Relaxed surfaces of Co6NiCuB4 (Pm)

Miller indices refer to the conventional cell with roughly a = 5.0 Å, b = 4.2 Å, c = 5.0 Å, beta = 89.7°. A slab's termination, or an adsorbate's site, needn't be the most stable one. Unless it was free, the lattice is the bulk crystal's, which may come from another functional.

A (010) slab (24 B, 36 Co, 6 Cu and 6 Ni atoms), relaxed in r2SCAN with the first 24 atoms held:
72
Lattice="7.0375 0 0 -0.0014 7.0516 0 0 0 25.637" pbc="T T F"
Co 1.737 0.607 11.262
Co 4.028 1.764 11.262
Cu 6.414 1.756 11.262
Co 1.724 2.916 11.262
Co 5.255 4.133 11.262
Co 0.509 5.29 11.262
Cu 2.895 5.282 11.262
Co 5.242 6.442 11.262
B 3.528 0.049 12.34
B 3.547 3.483 12.341
B 0.008 3.575 12.34
B 0.027 7.009 12.341
Ni 5.311 0.594 13.358
Co 0.623 1.779 13.358
Co 2.894 1.775 13.358
Co 5.306 2.978 13.358
Ni 1.792 4.12 13.358
Co 4.141 5.305 13.358
Co 6.413 5.3 13.358
Co 1.786 6.503 13.358
B 3.528 0.049 14.375
B 3.547 3.483 14.374
B 0.008 3.575 14.375
B 0.027 7.009 14.374
Co 3.91 1.75 6.98
Co 0.39 5.275 6.98
Co 1.731 0.565 7.079
Cu 6.436 1.764 7.065
Co 1.745 2.973 7.099
Co 5.249 4.09 7.079
Cu 2.917 5.29 7.065
Co 5.263 6.499 7.099
B 3.501 0.021 8.135
B 7.019 3.547 8.135
B 3.508 3.516 8.154
B 7.026 7.041 8.154
Co 0.63 1.773 9.149
Co 4.148 5.298 9.149
Ni 5.278 0.615 9.185
Co 2.888 1.771 9.176
Co 5.282 2.968 9.17
Ni 1.758 4.141 9.185
Co 6.406 5.297 9.176
Co 1.763 6.494 9.17
B 3.519 0.033 10.158
B 3.527 3.494 10.153
B -0.001 3.559 10.158
B 0.008 7.02 10.153
Co 4.038 1.767 15.437
Cu 6.412 1.76 15.443
Co 1.728 2.916 15.446
Co 0.518 5.293 15.437
Cu 2.893 5.286 15.443
Co 5.246 6.442 15.446
Co 1.745 0.605 15.457
Co 5.263 4.131 15.457
B 3.537 0.061 16.436
B 3.537 3.469 16.432
B 0.017 3.587 16.436
B 0.017 6.995 16.432
Ni 5.297 0.587 17.565
Co 0.571 1.77 17.584
Co 2.961 1.772 17.586
Co 5.297 3.016 17.608
Ni 1.778 4.113 17.565
Co 4.089 5.296 17.584
Co 6.479 5.298 17.586
Co 1.777 6.542 17.608
B 0.004 0.01 18.237
B 3.542 0.019 18.241
B 0.023 3.545 18.241
B 3.522 3.536 18.237

A (001) slab (24 B, 36 Co, 6 Cu and 6 Ni atoms, net moment 0.4 μB), relaxed in r2SCAN with the first 28 atoms held:
72
Lattice="4.1917 0 0 0 9.9615 0 0 0 29.125" pbc="T T F"
Ni 0 0.819 12.092
Cu 2.096 4.198 12.052
Ni 0 5.799 12.092
Cu 2.096 9.179 12.052
Co 2.096 1.719 12.894
Co 0 3.301 12.917
Co 2.096 6.699 12.894
Co 0 8.282 12.917
B 1.016 0.03 13.784
B 3.176 0.03 13.784
B 1.016 5.011 13.784
B 3.176 5.011 13.784
Co 0 1.7 14.529
Co 2.096 3.344 14.534
Co 0 6.681 14.529
Co 2.096 8.325 14.534
Co 2.096 0.907 15.339
Co 2.096 5.888 15.339
Co 0 4.126 15.386
Co 0 9.107 15.386
B 1.018 2.475 16.196
B 3.174 2.475 16.196
B 1.018 7.455 16.196
B 3.174 7.455 16.196
Cu 2.096 4.208 17.033
Cu 2.096 9.189 17.033
Ni 0 0.829 17.073
Ni 0 5.809 17.073
Cu 2.096 4.234 7.113
Ni 0 5.741 7.256
Co 2.096 6.617 7.947
Co 2.096 1.701 7.982
Co 0 3.341 7.958
Co 0 8.403 8.033
B 1.16 0.009 8.84
B 3.031 0.009 8.84
B 1.025 4.992 8.836
B 3.167 4.992 8.836
Co 0 1.61 9.434
Co 2.096 8.303 9.515
Co 2.096 3.328 9.564
Co 0 6.708 9.568
Co 2.096 0.924 10.414
Co 0 4.123 10.424
Co 2.096 5.862 10.371
Co 0 9.112 10.405
B 0.967 2.464 11.191
B 3.225 2.464 11.191
B 1.043 7.446 11.217
B 3.149 7.446 11.217
Co 2.096 1.716 17.868
Co 0 3.3 17.915
Co 2.096 6.74 17.889
Co 0 8.314 17.884
B 0.997 0.033 18.788
B 3.194 0.033 18.788
B 1.009 5.025 18.768
B 3.183 5.025 18.768
Co 2.096 3.409 19.407
Co 0 6.647 19.422
Co 0 1.691 19.581
Co 2.096 8.361 19.606
Co 2.096 0.82 20.404
Co 2.096 5.975 20.397
Co 0 4.048 20.466
Co 0 9.2 20.457
B 1.187 2.517 21.014
B 3.005 2.517 21.014
B 0.917 7.481 21.035
B 3.274 7.481 21.035
Ni 0 5.925 21.839
Cu 2.096 4.17 21.913

A (011) slab (32 B, 48 Co, 8 Cu and 8 Ni atoms), relaxed in r2SCAN with the first 40 atoms held:
96
Lattice="8.1912 0 0 -2.1462 7.9177 0 0 0 25.9319" pbc="T T F"
B 5.551 2.003 10.575
B 1.407 2.104 10.572
B 0.382 5.962 10.575
B 4.429 6.063 10.572
Co 3.432 1.496 10.828
Co 7.582 1.565 10.829
Co 2.413 5.524 10.829
Co 6.455 5.455 10.828
Ni 2.418 3.403 11.916
Co 6.466 3.401 11.885
Co 1.297 7.36 11.885
Ni 5.441 7.362 11.916
B 0.365 2.9 12.129
B 3.387 6.859 12.129
B 4.446 2.847 12.228
B -0.723 6.806 12.228
Co 1.414 1.046 12.447
Co 5.412 1.006 12.403
Co 0.243 4.965 12.403
Co 4.436 5.005 12.447
Co 3.366 1.571 13.485
Cu 7.462 1.554 13.494
Cu 2.293 5.513 13.494
Co 6.388 5.529 13.485
B 3.406 3.641 13.783
B -0.738 3.742 13.779
B -1.763 7.6 13.783
B 2.284 7.701 13.779
Co 1.287 3.134 14.036
Co 5.437 3.203 14.037
Co 4.31 7.093 14.036
Co 0.268 7.162 14.037
Co 1.298 1.08 15.092
Ni 5.442 1.082 15.123
Ni 0.273 5.041 15.123
Co 4.321 5.039 15.092
B 3.389 0.579 15.337
B 6.411 4.537 15.337
B 7.47 0.526 15.435
B 2.301 4.485 15.435
Co 2.361 2.27 7.136
Cu 6.579 2.331 7.114
Co 5.383 6.229 7.136
Cu 1.41 6.29 7.114
B 7.551 0.446 7.498
B 3.495 0.482 7.493
B 2.382 4.405 7.498
B 6.518 4.441 7.493
Co 0.416 3.891 7.604
Co 4.512 3.937 7.558
Co -0.657 7.896 7.558
Co 3.439 7.85 7.604
Co 0.398 1.771 8.633
Co 3.421 5.73 8.633
Ni 4.523 1.809 8.674
Ni -0.646 5.768 8.674
B 2.511 1.258 8.934
B 5.533 5.217 8.934
B 6.557 1.224 9.009
B 1.389 5.183 9.009
Co 2.38 3.327 9.221
Co 5.402 7.286 9.221
Co 6.579 3.382 9.263
Co 1.41 7.341 9.263
Co 0.338 3.897 10.298
Cu 4.43 3.876 10.294
Cu -0.738 7.835 10.294
Co 3.361 7.856 10.298
Co 3.26 2.641 15.6
Co 6.283 6.599 15.6
Co -0.721 2.678 15.65
Co 2.302 6.637 15.65
Cu 5.32 3.206 16.633
Cu 0.152 7.165 16.633
Co 1.215 3.216 16.686
Co 4.238 7.175 16.686
B 6.441 1.344 16.995
B 2.295 1.434 17.005
B 1.272 5.303 16.995
B 5.318 5.393 17.005
Co 4.349 0.824 17.284
Co 0.277 0.869 17.284
Co -0.819 4.783 17.284
Co 3.3 4.827 17.284
Ni 3.286 2.709 18.302
Co 7.354 2.695 18.341
Co 2.185 6.654 18.341
Ni 6.308 6.668 18.302
B 1.313 2.163 18.47
B 5.312 2.162 18.501
B 0.144 6.121 18.501
B 4.335 6.122 18.47
Co 2.403 0.324 18.774
Co 6.283 0.301 18.788
Co 1.115 4.26 18.788
Co 5.425 4.283 18.774

A (110) slab (32 B, 48 Co, 8 Cu and 8 Ni atoms), relaxed in r2SCAN with the first 40 atoms held:
96
Lattice="8.1912 0 0 2.1438 7.9183 0 0 0 25.9434" pbc="T T F"
B 0.545 0.352 10.582
B 4.655 0.463 10.568
B 5.712 4.312 10.582
B 1.631 4.422 10.568
Ni 6.708 0.931 10.85
Co 2.565 0.955 10.83
Ni 3.684 4.89 10.85
Co 7.732 4.914 10.83
Co 2.554 3.015 11.875
Co 6.703 3.055 11.931
Co 3.68 7.014 11.931
Co 7.721 6.974 11.875
B 4.672 3.517 12.137
B 9.84 7.477 12.137
B 8.719 3.579 12.217
B 5.695 7.538 12.217
Co 4.533 1.452 12.401
Co 1.51 5.411 12.401
Co 0.535 1.44 12.459
Co 5.702 5.399 12.459
Co 2.487 0.907 13.492
Cu 6.583 0.89 13.484
Cu 3.559 4.849 13.484
Co 7.654 4.866 13.492
B 3.567 2.673 13.789
B 7.677 2.784 13.775
B 8.735 6.633 13.789
B 4.654 6.743 13.775
Co 5.587 3.276 14.037
Co 2.564 7.235 14.037
Ni 1.539 3.252 14.057
Ni 6.707 7.211 14.057
Co 0.409 1.377 15.082
Co 4.558 1.417 15.138
Co 5.576 5.336 15.082
Co 1.535 5.376 15.138
B 2.527 1.879 15.344
B 7.695 5.838 15.344
B 6.574 1.941 15.424
B 3.55 5.9 15.424
Co 1.585 0.182 7.129
Cu 5.72 0.163 7.113
Cu 2.696 4.122 7.113
Co 6.752 4.141 7.129
B 2.605 1.998 7.491
B 6.795 2.052 7.474
B 3.772 6.011 7.474
B 7.773 5.957 7.491
Co 4.739 2.533 7.594
Co 9.906 6.492 7.594
Ni 8.824 2.557 7.681
Ni 5.8 6.516 7.681
Co 7.725 0.664 8.631
Co 4.702 4.623 8.631
Co 3.655 0.717 8.696
Co 8.823 4.676 8.696
B 1.636 1.217 8.907
B 6.803 5.176 8.907
B 5.702 1.256 8.984
B 2.678 5.215 8.984
Co 6.681 3.101 9.221
Co 3.658 7.06 9.221
Co 2.689 3.082 9.262
Co 7.857 7.042 9.262
Co 4.632 2.534 10.29
Cu 8.732 2.529 10.293
Cu 5.709 6.488 10.293
Co 9.799 6.493 10.29
Co 7.549 3.779 15.608
Co 4.525 7.738 15.608
Co 3.566 3.761 15.654
Co 8.734 7.72 15.654
Cu 1.418 3.209 16.636
Cu 6.585 7.169 16.636
Co 5.504 3.228 16.694
Co 2.48 7.188 16.694
B 1.428 1.035 17.009
B 5.552 1.112 16.99
B 6.596 4.994 17.009
B 2.528 5.071 16.99
Co 3.485 1.631 17.277
Ni 7.585 1.639 17.291
Ni 4.561 5.598 17.291
Co 8.653 5.59 17.277
Co 3.463 3.732 18.351
Co 7.591 3.748 18.4
Co 4.567 7.707 18.4
Co 8.631 7.691 18.351
B 0.428 0.329 18.478
B 4.477 0.306 18.508
B 1.453 4.266 18.508
B 5.596 4.288 18.478
Co 1.568 2.121 18.771
Co 5.393 2.177 18.785
Co 2.369 6.136 18.785
Co 6.736 6.08 18.771

A (11-1) slab (32 B, 48 Co, 8 Cu and 8 Ni atoms), relaxed in r2SCAN with the first 38 atoms held:
96
Lattice="7.0516 0 0 0.0014 10.9456 0 0 0 24.4213" pbc="T T F"
Co 5.29 4.488 10.134
Co 1.765 9.961 10.134
B 0.048 0.163 10.443
B 3.575 5.636 10.443
B 3.482 0.151 10.46
B 7.009 5.624 10.46
Co 1.774 1.349 10.613
Co 5.301 6.822 10.613
Co 0.606 3.699 11.074
Co 2.916 3.707 11.064
Co 4.133 9.172 11.074
Co 6.442 9.18 11.064
Co 5.304 0.548 11.568
Co 1.779 6.02 11.568
B 0.048 1.722 11.752
B 3.482 1.708 11.766
B 3.575 7.195 11.752
B 7.009 7.181 11.766
Cu 5.281 2.954 11.961
Cu 1.756 8.427 11.961
Ni 4.12 5.268 12.464
Co 6.503 5.272 12.46
Ni 0.595 10.741 12.464
Co 2.978 10.744 12.46
Co 1.763 2.226 12.829
Co 5.29 7.698 12.829
B 0.048 3.373 13.138
B 3.575 8.846 13.138
B 3.482 3.362 13.155
B 7.009 8.835 13.155
Co 1.774 4.56 13.308
Co 5.301 10.032 13.308
Co 4.131 1.436 13.769
Co 6.441 1.445 13.759
Co 0.606 6.909 13.769
Co 2.916 6.917 13.759
Co 5.304 3.758 14.263
Co 1.779 9.231 14.263
Co 2.977 4.292 7.115
Co 6.503 9.765 7.115
Ni 0.592 4.287 7.251
Ni 4.119 9.759 7.251
Co 5.287 1.256 7.478
Co 1.762 6.729 7.478
B 3.684 2.445 7.823
B 6.904 2.433 7.828
B 0.158 7.918 7.823
B 3.379 7.906 7.828
Co 5.296 3.717 7.895
Co 1.771 9.19 7.895
Co 0.583 0.455 8.367
Co 2.912 0.488 8.365
Co 4.11 5.928 8.367
Co 6.439 5.961 8.365
Co 1.775 2.664 8.681
Co 5.302 8.137 8.681
B 3.583 3.907 9.066
B 6.998 3.9 9.098
B 0.058 9.38 9.066
B 3.472 9.373 9.098
Cu 1.77 5.163 9.28
Cu 5.296 10.635 9.28
Ni 4.136 2.038 9.807
Co 6.482 2.044 9.791
Ni 0.611 7.51 9.807
Co 2.957 7.517 9.791
B 3.482 4.873 14.445
B 7.009 10.346 14.445
B 0.053 4.942 14.461
B 3.58 10.415 14.461
Cu 1.746 0.685 14.661
Cu 5.273 6.158 14.661
Ni 0.622 3.035 15.056
Co 2.942 3 15.066
Ni 4.149 8.508 15.056
Co 6.468 8.472 15.066
Co 5.316 0.027 15.575
Co 1.79 5.5 15.575
B 3.614 1.145 16.027
B 0.089 6.617 16.027
Co 5.306 2.393 16.145
Co 1.781 7.865 16.145
B 6.872 1.084 16.409
Co 4.111 4.63 16.41
Co 6.477 4.638 16.424
B 3.347 6.557 16.409
Co 0.586 10.102 16.41
Co 2.952 10.111 16.424
Co 1.771 1.429 16.943
B 3.47 2.691 16.938
Co 5.298 6.902 16.943
B 6.997 8.164 16.938
B 0.089 2.695 16.977
B 3.616 8.168 16.977
Cu 1.78 3.82 17.244
Cu 5.306 9.293 17.244

A (100) slab (24 B, 36 Co, 6 Cu and 6 Ni atoms), relaxed in r2SCAN with the first 24 atoms held:
72
Lattice="4.1917 0 0 0 9.9635 0 0 0 28.2733" pbc="T T F"
Co 0 1.651 12.129
Cu 2.096 3.299 12.051
Co 0 6.633 12.129
Cu 2.096 8.28 12.051
Co 2.096 0.798 12.91
Co 0 4.162 12.949
Co 2.096 5.779 12.91
Co 0 9.144 12.949
B 1.018 2.457 13.783
B 3.174 2.457 13.783
B 1.018 7.439 13.783
B 3.174 7.439 13.783
Co 2.096 4.136 14.532
Co 2.096 9.117 14.532
Co 0 0.789 14.554
Co 0 5.771 14.554
Co 2.096 1.597 15.349
Co 2.096 6.579 15.349
Ni 0 3.332 15.43
Ni 0 8.313 15.43
B 1.016 0.041 16.223
B 3.176 0.041 16.223
B 1.016 5.022 16.223
B 3.176 5.022 16.223
Cu 2.096 3.232 7.138
Cu 2.096 8.214 7.138
Co 0 1.623 7.166
Co 0 6.605 7.166
Co 2.096 0.843 7.911
Co 0 4.178 7.926
Co 2.096 5.825 7.911
Co 0 9.16 7.926
B 0.965 2.488 8.83
B 3.226 2.488 8.83
B 0.965 7.47 8.83
B 3.226 7.47 8.83
Co 2.096 4.154 9.532
Co 2.096 9.136 9.532
Co 0 0.797 9.582
Co 0 5.779 9.582
Co 2.096 1.63 10.349
Co 2.096 6.611 10.349
Ni 0 3.353 10.469
Ni 0 8.334 10.469
B 1.025 0.057 11.241
B 3.166 0.057 11.241
B 1.025 5.039 11.241
B 3.166 5.039 11.241
Cu 2.096 3.286 17.014
Cu 2.096 8.268 17.014
Co 0 1.653 17.121
Co 0 6.634 17.121
Co 2.096 0.819 17.891
Co 0 4.187 17.914
Co 2.096 5.8 17.891
Co 0 9.169 17.914
B 0.971 2.469 18.775
B 3.22 2.469 18.775
B 0.971 7.451 18.775
B 3.22 7.451 18.775
Co 2.096 4.068 19.406
Co 2.096 9.049 19.406
Co 0 0.834 19.599
Co 0 5.816 19.599
Co 2.096 1.755 20.441
Ni 0 3.483 20.415
Co 2.096 6.737 20.441
Ni 0 8.465 20.415
B 1.233 0.017 20.957
B 2.958 0.017 20.957
B 1.233 4.999 20.957
B 2.958 4.999 20.957

A (101) slab (16 B, 24 Co, 4 Cu and 4 Ni atoms, net moment 4.6 μB), relaxed in r2SCAN with the first 18 atoms held:
48
Lattice="4.1917 0 0 0 7.0375 0 0 0 27.0942" pbc="T T F"
Co 0 1.786 11.818
Co 2.096 5.242 11.756
B 1.016 0.027 12.323
B 3.176 0.027 12.323
B 1.018 3.526 12.415
B 3.174 3.526 12.415
Co 2.096 1.735 12.973
Ni 0 5.31 12.96
Co 0 0.621 14.145
Co 0 2.893 14.14
Co 2.096 4.027 14.13
Cu 2.096 6.413 14.122
Co 2.096 1.723 15.282
Co 0 5.304 15.343
B 1.016 3.545 15.849
B 3.176 3.545 15.849
B 1.018 0.007 15.941
B 3.174 0.007 15.941
Co 0 2.975 7.138
Co 2.096 4.033 7.149
Cu 2.096 6.436 7.138
Co 0 0.608 7.233
Co 0 5.301 8.031
Co 2.096 1.757 8.055
B 0.976 3.556 8.842
B 3.215 3.556 8.842
B 1.008 0.007 8.898
B 3.184 0.007 8.898
Ni 0 1.789 9.467
Co 2.096 5.261 9.454
Co 2.096 0.51 10.584
Cu 2.096 2.895 10.59
Co 0 4.137 10.594
Co 0 6.423 10.596
Ni 0 1.784 16.487
Co 2.096 5.256 16.498
Co 2.096 0.525 17.634
Cu 2.096 2.9 17.637
Co 0 4.145 17.639
Co 0 6.439 17.658
Co 0 1.672 18.925
Co 2.096 5.153 18.885
B 0.898 3.478 19.41
B 3.293 3.478 19.41
B 1.185 7.004 19.365
B 3.007 7.004 19.365
Ni 0 5.353 19.847
Co 2.096 1.838 19.951

A (10-1) slab (16 B, 24 Co, 4 Cu and 4 Ni atoms, net moment 1.6 μB), relaxed in r2SCAN with the first 18 atoms held:
48
Lattice="4.1917 0 0 0 7.0516 0 0 0 27.1127" pbc="T T F"
B 1.016 3.569 11.241
B 3.176 3.569 11.241
B 1.018 7.003 11.221
B 3.174 7.003 11.221
Co 2.096 5.288 11.722
Co 0 1.747 11.836
Co 2.096 0.611 12.937
Co 2.096 2.92 12.95
Co 0 4.075 13
Ni 0 6.458 13.005
Co 0 1.752 14.107
Cu 2.096 5.297 14.108
B 1.018 3.478 14.74
B 3.174 3.478 14.74
B 1.016 0.044 14.76
B 3.176 0.044 14.76
Co 2.096 1.763 15.241
Co 0 5.274 15.354
Co 0 1.774 7.12
Cu 2.096 5.313 7.171
B 0.933 0.054 7.749
B 3.259 0.054 7.749
B 0.941 3.48 7.745
B 3.251 3.48 7.745
Co 2.096 1.77 8.143
Co 0 5.29 8.244
Co 2.096 4.13 9.407
Co 2.096 6.462 9.426
Co 0 0.57 9.511
Ni 0 2.918 9.522
Cu 2.096 1.772 10.581
Co 0 5.281 10.581
Co 0 0.556 16.531
Ni 0 2.933 16.532
Co 2.096 4.134 16.475
Co 2.096 6.442 16.483
Cu 2.096 1.77 17.612
Co 0 5.281 17.6
B 1.013 3.583 18.263
B 3.178 3.583 18.263
B 1.014 7.007 18.257
B 3.178 7.007 18.257
Co 2.096 5.289 18.849
Co 0 1.786 19.026
Co 2.096 0.584 19.897
Co 2.096 2.93 19.914
Ni 0 6.455 19.885
Co 0 4.073 19.972

A (111) slab (32 B, 48 Co, 8 Cu and 8 Ni atoms), relaxed in r2SCAN with the first 38 atoms held:
96
Lattice="7.0375 0 0 -0.0014 10.9547 0 0 0 24.4811" pbc="T T F"
Co 5.306 5.124 10.233
Co 1.786 10.602 10.233
Cu 6.414 2.734 10.648
Cu 2.895 8.211 10.648
Co 4.028 2.739 10.654
Co 0.509 8.217 10.654
Ni 5.311 0.382 11.108
Ni 1.792 5.86 11.108
B 0.008 4.73 11.346
B 3.547 4.672 11.274
B 0.027 10.15 11.274
B 3.526 10.207 11.346
Co 1.724 3.481 11.536
Co 5.242 8.958 11.536
Co 0.623 1.145 12.015
Co 2.894 1.142 12.011
Co 4.141 6.623 12.015
Co 6.413 6.62 12.011
Co 5.255 4.264 12.466
Co 1.735 9.741 12.466
B 3.547 3.02 12.664
B 0.008 3.08 12.733
B 0.027 8.497 12.664
B 3.526 8.557 12.733
Co 5.306 1.917 12.932
Co 1.786 7.394 12.932
Cu 2.895 5.004 13.346
Cu 6.413 10.481 13.346
Co 0.509 5.009 13.352
Co 4.027 10.486 13.352
Ni 1.792 2.652 13.806
Ni 5.31 8.129 13.806
B 0.008 1.522 14.044
B 3.547 1.465 13.973
B 0.027 6.942 13.973
B 3.526 7 14.044
Co 1.724 0.273 14.234
Co 5.242 5.751 14.234
Co 1.736 5.128 7.247
Co 5.254 10.606 7.247
B 0.063 3.979 7.435
B 3.581 9.456 7.435
B 3.442 4.029 7.504
B 6.96 9.506 7.504
Co 1.725 2.772 7.555
Co 5.243 8.249 7.555
B 6.762 2.338 7.839
B 3.242 7.815 7.839
Cu 2.911 0.511 7.91
Cu 6.429 5.989 7.91
Co 0.447 0.5 8.016
Co 3.965 5.977 8.016
Ni 5.278 3.683 8.267
Ni 1.759 9.161 8.267
B 3.576 2.503 8.497
B 0.057 7.98 8.497
Co 5.232 1.302 8.817
Co 1.713 6.78 8.817
Co 0.59 4.416 9.347
Co 4.108 9.893 9.347
Co 2.892 4.334 9.386
Co 6.41 9.811 9.387
Co 1.749 1.99 9.733
Co 5.267 7.467 9.733
B 0.019 0.709 10.012
B 3.537 6.187 10.012
B 3.533 0.808 10.062
B 0.014 6.285 10.062
Co 4.135 3.386 14.687
Co 6.413 3.407 14.661
Co 0.615 8.864 14.687
Co 2.894 8.884 14.661
Co 5.264 1.013 15.177
Co 1.744 6.491 15.177
B 7.004 5.318 15.322
B 3.484 10.796 15.322
B 3.559 5.323 15.386
B 0.04 10.8 15.386
Co 1.76 4.101 15.774
Co 5.278 9.578 15.774
Co 0.488 1.826 16.072
Cu 2.891 1.859 16.124
Co 4.006 7.304 16.072
Cu 6.409 7.336 16.124
Ni 5.308 4.965 16.497
Ni 1.788 10.443 16.497
B 6.933 3.727 16.626
B 3.629 3.844 16.621
B 3.414 9.205 16.626
B 0.109 9.321 16.621
Co 5.253 2.524 16.905
Co 1.734 8.002 16.905
Co 4.118 0.089 17.261
Co 6.47 0.203 17.296
Co 0.599 5.566 17.261
Co 2.951 5.681 17.296

A (103) slab (32 B, 48 Co, 8 Cu and 8 Ni atoms, net moment 1.3 μB), relaxed in r2SCAN with the first 40 atoms held:
96
Lattice="4.1917 0 0 0 15.7414 0 0 0 25.7357" pbc="T T F"
B 1.018 6.274 10.473
B 3.174 6.274 10.473
B 1.016 14.168 10.564
B 3.176 14.168 10.564
Co 2.096 9.783 10.74
Co 2.096 12.35 10.748
Co 0 1.804 10.777
Ni 0 4.435 10.784
Co 2.096 5.035 11.83
Cu 2.096 7.653 11.816
Co 0 12.822 11.803
Co 0 15.516 11.799
B 1.018 10.999 12.049
B 3.174 10.999 12.049
B 1.016 3.151 12.14
B 3.176 3.151 12.14
Co 2.096 1.333 12.324
Co 2.096 14.507 12.316
Co 0 6.529 12.353
Ni 0 9.16 12.361
Co 0 1.805 13.38
Co 0 4.5 13.375
Co 2.096 9.759 13.406
Cu 2.096 12.378 13.392
B 1.018 15.723 13.625
B 3.174 15.723 13.625
B 1.016 7.876 13.716
B 3.176 7.876 13.716
Co 2.096 3.491 13.893
Co 2.096 6.058 13.901
Co 0 11.253 13.929
Ni 0 13.884 13.937
Cu 2.096 1.361 14.969
Co 0 6.53 14.956
Co 0 9.224 14.951
Co 2.096 14.484 14.983
B 1.018 4.707 15.202
B 3.174 4.707 15.202
B 1.016 12.601 15.292
B 3.176 12.601 15.292
Co 0 1.359 7.133
Co 0 14.287 7.079
Co 2.096 6.551 7.162
Cu 2.096 9.239 7.152
B 1.205 4.654 7.525
B 2.986 4.654 7.525
B 0.878 12.493 7.458
B 3.314 12.493 7.458
Co 2.096 0.327 7.578
Co 2.096 2.79 7.596
Co 0 8.1 7.653
Ni 0 10.656 7.678
Co 0 5.963 8.513
Cu 2.096 13.889 8.535
Co 0 3.421 8.568
Co 2.096 11.352 8.598
B 1 1.538 8.908
B 3.192 1.538 8.908
B 1.015 9.426 8.997
B 3.176 9.426 8.997
Co 2.096 7.619 9.165
Ni 0 15.444 9.18
Co 2.096 5.05 9.292
Co 0 12.831 9.305
Cu 2.096 2.899 10.241
Co 0 8.073 10.246
Co 0 10.785 10.249
Co 2.096 0.286 10.252
Co 0 0.259 15.488
Ni 0 2.887 15.508
Co 2.096 8.235 15.47
Co 2.096 10.811 15.483
Cu 2.096 6.078 16.401
Co 0 13.946 16.427
Co 2.096 3.485 16.571
Co 0 11.247 16.565
B 1.07 9.451 16.791
B 3.121 9.451 16.791
B 0.977 1.572 16.863
B 3.214 1.572 16.863
Ni 0 7.586 17.135
Co 2.096 12.985 17.146
Co 2.096 15.491 17.121
Co 0 5.039 17.222
Co 0 2.924 18.137
Co 0 0.306 18.177
Co 2.096 8.223 18.191
Cu 2.096 10.831 18.156
B 0.904 14.224 18.225
B 3.288 14.224 18.225
B 1.167 6.37 18.257
B 3.024 6.37 18.257
Co 2.096 1.855 18.546
Ni 0 12.459 18.521
Co 2.096 4.539 18.554
Co 0 9.616 18.556

A (301) slab (32 B, 48 Co, 8 Cu and 8 Ni atoms, net moment 0.6 μB), relaxed in r2SCAN with the first 40 atoms held:
96
Lattice="4.1917 0 0 0 15.7439 0 0 0 25.7682" pbc="T T F"
B 1.016 4.771 10.482
B 3.176 4.771 10.482
B 1.018 12.584 10.555
B 3.174 12.584 10.555
Co 2.096 1.245 10.737
Co 2.096 14.413 10.735
Co 0 6.57 10.818
Co 0 9.211 10.801
Cu 2.096 3.382 11.798
Co 2.096 6.007 11.828
Co 0 11.245 11.815
Ni 0 13.934 11.842
B 1.016 0.045 12.058
B 3.176 0.045 12.058
B 1.018 7.858 12.131
B 3.174 7.858 12.131
Co 2.096 9.687 12.311
Co 2.096 12.263 12.313
Co 0 1.844 12.394
Co 0 4.486 12.377
Co 2.096 1.281 13.404
Co 0 6.519 13.391
Ni 0 9.208 13.418
Cu 2.096 14.4 13.374
B 1.016 11.063 13.634
B 3.176 11.063 13.634
B 1.018 3.132 13.707
B 3.174 3.132 13.707
Co 2.096 4.961 13.887
Co 2.096 7.537 13.889
Co 0 12.862 13.97
Co 0 15.504 13.953
Co 0 1.793 14.967
Ni 0 4.482 14.994
Cu 2.096 9.674 14.95
Co 2.096 12.299 14.98
B 1.016 6.337 15.21
B 3.176 6.337 15.21
B 1.018 14.15 15.283
B 3.174 14.15 15.283
Co 2.096 4.476 7.148
Co 0 9.678 7.123
Cu 2.096 1.821 7.155
Ni 0 12.5 7.225
B 1.205 6.365 7.544
B 2.986 6.365 7.544
B 0.869 14.307 7.477
B 3.323 14.307 7.477
Co 0 0.384 7.606
Co 2.096 8.221 7.57
Co 2.096 10.748 7.59
Co 0 2.937 7.662
Co 0 5.067 8.548
Cu 2.096 12.915 8.55
Ni 0 7.61 8.619
Co 2.096 15.443 8.604
B 1.004 9.508 8.902
B 3.187 9.508 8.902
B 0.998 1.564 8.98
B 3.194 1.564 8.98
Co 2.096 3.425 9.151
Co 0 11.3 9.204
Co 2.096 5.986 9.301
Co 0 13.916 9.321
Co 0 0.246 10.248
Cu 2.096 8.146 10.228
Ni 0 2.935 10.277
Co 2.096 10.756 10.253
Co 2.096 0.212 15.471
Co 2.096 2.796 15.466
Co 0 8.119 15.531
Co 0 10.765 15.49
Cu 2.096 4.957 16.399
Co 0 12.798 16.429
Co 2.096 7.577 16.554
Ni 0 15.489 16.579
B 1.074 1.585 16.789
B 3.118 1.585 16.789
B 1.004 9.414 16.836
B 3.188 9.414 16.836
Co 2.096 11.279 17.128
Co 0 3.424 17.192
Co 0 5.998 17.247
Co 2.096 13.781 17.157
Ni 0 10.714 18.098
Cu 2.096 0.193 18.155
Co 2.096 2.8 18.189
Co 0 8.109 18.168
B 1.158 4.647 18.272
B 3.034 4.647 18.272
B 0.905 12.537 18.258
B 3.287 12.537 18.258
Co 0 1.409 18.532
Co 2.096 6.454 18.539
Co 2.096 9.167 18.555
Co 0 14.302 18.632
